Relaxed point defects in Nd2Se2S (Pnma)

Each is one defect in a periodic cell, named by the atoms that it adds and removes. Nearby atoms may have rearranged, and its site needn't be the most stable one. Unless it was free, the lattice is the bulk crystal's, which may come from another functional.

One Nd vacancy (Nd31S16Se32, charge -2, atomic moments summing to 0.7 μB), relaxed in r2SCAN+rVV10:
79
Lattice="7.7244 -8.2212 0 7.7244 8.2212 0 0 0 16.0643" pbc="T T T"
Nd 5.739 -5.124 0.803
Nd 5.71 -1.011 0.762
Nd 13.467 -1.041 0.799
Nd 5.711 3.066 0.762
Se 8.72 -5.091 1.076
Se 8.696 -1.027 1.12
Se 8.697 3.079 1.124
Se 8.72 7.15 1.083
Se 3.883 -3.07 1.717
Se 11.606 -3.098 1.713
Se 3.922 1.026 1.71
Se 11.651 1.025 1.763
Nd 8.768 -3.159 3.38
Nd 8.776 1.023 3.399
Nd 8.77 5.209 3.38
S 6.481 -4.992 3.5
S 14.202 -1.182 3.498
S 6.515 -0.983 3.519
S 6.516 3.037 3.52
S 10.422 -5.044 4.528
S 2.701 -1.127 4.532
S 10.396 -1.024 4.508
S 10.395 3.073 4.51
Nd 4.764 1.03 4.605
Nd 12.826 1.026 4.604
Nd 4.87 -3.036 4.671
Nd 4.866 5.089 4.673
Se 7.736 -7.199 6.339
Se 7.746 -3.063 6.296
Se 7.77 1.026 6.29
Se 7.747 5.114 6.299
Se 4.833 -5.134 6.899
Se 4.832 -0.988 6.926
Se 12.556 -1.036 6.898
Se 4.827 3.044 6.927
Nd 9.548 -5.151 7.233
Nd 1.825 -1.017 7.237
Nd 9.584 -1.025 7.258
Nd 9.586 3.077 7.258
Nd 5.877 -3.078 8.761
Nd 5.877 1.027 8.784
Nd 13.641 1.026 8.75
Nd 5.878 5.129 8.762
Se 10.623 -3.094 9.149
Se 2.897 -3.076 9.152
Se 2.885 1.026 9.173
Se 10.64 1.025 9.154
Se 7.687 -5.121 9.827
Se 7.696 -1.027 9.81
Se 7.696 3.08 9.812
Se 7.686 7.176 9.83
Nd 10.513 -5.144 11.395
Nd 2.789 -1.025 11.396
Nd 10.531 -1.031 11.382
Nd 10.53 3.08 11.383
S 5.045 -3.079 11.535
S 5.045 1.028 11.545
S 12.779 1.03 11.542
S 5.043 5.136 11.538
S 8.908 -3.074 12.554
S 1.176 1.026 12.599
S 8.924 1.026 12.555
S 8.906 5.129 12.555
Nd 6.66 -5.139 12.707
Nd 6.661 -1.023 12.702
Nd 14.384 -1.026 12.707
Nd 6.661 3.083 12.701
Se 3.836 -1.021 14.281
Se 11.58 -1.016 14.286
Se 3.837 3.073 14.28
Se 11.579 3.076 14.285
Se 6.744 -3.077 14.934
Se 6.785 1.026 14.93
Se 6.749 5.129 14.936
Se 14.462 1.03 14.973
Nd 9.748 -3.081 15.316
Nd 9.763 1.028 15.331
Nd 9.743 5.135 15.32
Nd 2.015 1.027 15.426

S in place of one Nd atom (Nd31S17Se32, charge -2, atomic moments summing to 0.7 μB), loosely relaxed in r2SCAN+rVV10:
80
Lattice="7.7244 -8.2212 0 7.7244 8.2212 0 0 0 16.0643" pbc="T T T"
Nd 5.663 -1.008 0.71
Nd 5.699 3.069 0.745
Nd 5.746 -5.148 0.772
Nd 13.487 -1.038 0.772
Se 8.704 -5.061 1.103
Se 8.669 -0.977 1.058
Se 8.69 3.059 1.091
Se 8.711 7.137 1.093
Se 3.899 -3.099 1.685
Se 11.63 -3.078 1.709
Se 3.943 1.033 1.732
Se 11.629 1.011 1.725
Nd 8.605 -3.017 3.217
Nd 8.798 1.032 3.348
Nd 8.769 5.171 3.31
S 6.49 -5.047 3.499
S 14.245 -1.121 3.493
S 6.513 -1.035 3.483
S 6.535 3.047 3.51
S 10.366 -4.708 4.486
S 10.38 -1.063 4.478
S 10.398 3.038 4.491
S 2.728 -1.311 4.553
Nd 4.89 0.957 4.619
Nd 12.754 1.032 4.56
Nd 4.882 -3.114 4.671
S 2.124 1.538 4.722
Nd 4.99 5.17 4.661
Se 7.724 -3.112 6.28
Se 7.762 1.004 6.255
Se 7.741 5.104 6.286
Se 7.6 -7.304 6.356
Se 4.862 -1.019 6.924
Se 12.563 -0.999 6.896
Se 4.804 3.043 6.885
Se 12.539 3.049 6.908
Nd 1.876 -1.054 7.223
Nd 9.562 -1.061 7.219
Nd 9.569 3.055 7.24
Nd 9.523 -5.202 7.282
Nd 5.87 5.124 8.743
Nd 5.867 -3.092 8.752
Nd 5.869 1.021 8.77
Nd 13.55 1.026 8.831
Se 10.609 -3.11 9.113
Se 10.585 1.001 9.146
Se 10.6 5.13 9.13
Se 2.873 0.999 9.153
Se 7.679 -5.152 9.801
Se 7.686 -1.043 9.786
Se 7.682 3.08 9.779
Se 7.667 7.188 9.8
Nd 10.501 -5.159 11.396
Nd 2.772 -1.033 11.394
Nd 10.507 -1.049 11.372
Nd 10.507 3.077 11.38
S 5.025 -3.091 11.516
S 5.027 1.027 11.519
S 5.023 5.129 11.511
S 12.741 1.03 11.559
S 8.893 -3.089 12.524
S 8.9 1.017 12.517
S 8.89 5.128 12.526
S 1.168 1.019 12.579
Nd 6.651 -5.139 12.712
Nd 6.637 -1.031 12.684
Nd 14.37 -1.033 12.701
Nd 6.641 3.081 12.686
Se 3.798 -1.003 14.269
Se 11.554 -1.031 14.258
Se 3.809 3.056 14.272
Se 11.56 3.093 14.258
Se 6.736 -3.069 14.898
Se 6.761 1.033 14.888
Se 14.465 1.024 14.935
Se 6.726 5.116 14.895
Nd 9.729 -3.098 15.294
Nd 9.755 1.041 15.264
Nd 9.712 5.149 15.304
Nd 1.967 1.033 15.44

Nd in place of one S atom (Nd33S15Se32, charge +1), loosely relaxed in r2SCAN+rVV10:
80
Lattice="7.7244 -8.2212 0 7.7244 8.2212 0 0 0 16.0643" pbc="T T T"
Nd 5.723 -5.123 0.723
Nd 13.449 -1.047 0.719
Nd 5.762 -1.026 0.828
Nd 5.759 3.079 0.828
Se 8.718 -1.023 1.143
Se 8.718 3.076 1.145
Se 8.669 -5.07 1.178
Se 8.671 7.12 1.178
Se 3.924 -3.083 1.739
Se 11.647 -3.087 1.741
Se 11.688 1.022 1.697
Se 3.965 1.023 1.923
Nd 8.774 -3.078 3.404
Nd 8.78 1.022 3.383
Nd 8.772 5.123 3.406
S 6.531 -5.147 3.518
S 14.258 -1.029 3.516
Nd 1.028 1.023 3.466
S 6.558 -1.03 3.552
S 6.555 3.082 3.551
S 10.425 -1.023 4.498
S 10.427 3.075 4.497
S 10.413 -5.13 4.558
S 2.687 -1.041 4.556
Nd 4.923 -3.09 4.688
Nd 12.644 1.026 4.662
Nd 4.92 5.146 4.689
Nd 4.938 1.03 4.778
Se 7.718 1.024 6.25
Se 7.78 -7.194 6.303
Se 7.772 -3.1 6.288
Se 7.771 5.144 6.29
Se 12.585 -0.996 6.896
Se 12.584 3.047 6.896
Se 4.829 -1.035 6.967
Se 4.831 3.088 6.968
Nd 9.57 -0.982 7.23
Nd 9.57 3.03 7.228
Nd 9.593 -5.14 7.316
Nd 1.866 -1.032 7.312
Nd 5.943 -3.118 8.762
Nd 5.838 1.028 8.85
Nd 13.596 1.024 8.788
Nd 5.946 5.169 8.764
Se 10.654 -2.945 9.044
Se 10.653 4.996 9.042
Se 10.636 1.024 9.139
Se 2.81 1.023 9.297
Se 7.694 -1.008 9.771
Se 7.696 3.057 9.771
Se 7.741 -5.196 9.933
Se 7.741 7.246 9.939
Nd 10.598 -4.729 11.242
Nd 2.88 -1.435 11.231
Nd 10.526 -0.95 11.382
Nd 10.526 2.996 11.38
S 5.059 -3.041 11.5
S 5.064 5.083 11.497
S 4.961 1.021 11.557
S 12.837 1.022 11.564
Nd 1.18 1.032 12.082
S 8.854 -2.928 12.539
S 8.859 4.978 12.534
S 8.882 1.024 12.568
Nd 6.538 -4.921 12.734
Nd 6.653 -0.949 12.654
Nd 6.649 2.996 12.654
Nd 6.544 6.961 12.735
Se 3.522 -0.898 14.12
Se 3.536 2.958 14.13
Se 11.573 -1.012 14.308
Se 11.571 3.062 14.308
Se 7.164 -7.208 14.659
Se 6.686 -2.976 14.952
Se 6.674 1.023 14.965
Se 6.691 5.02 14.951
Nd 9.694 -3.082 15.274
Nd 9.718 1.023 15.33
Nd 9.697 5.126 15.271
Nd 2.192 1.025 15.755
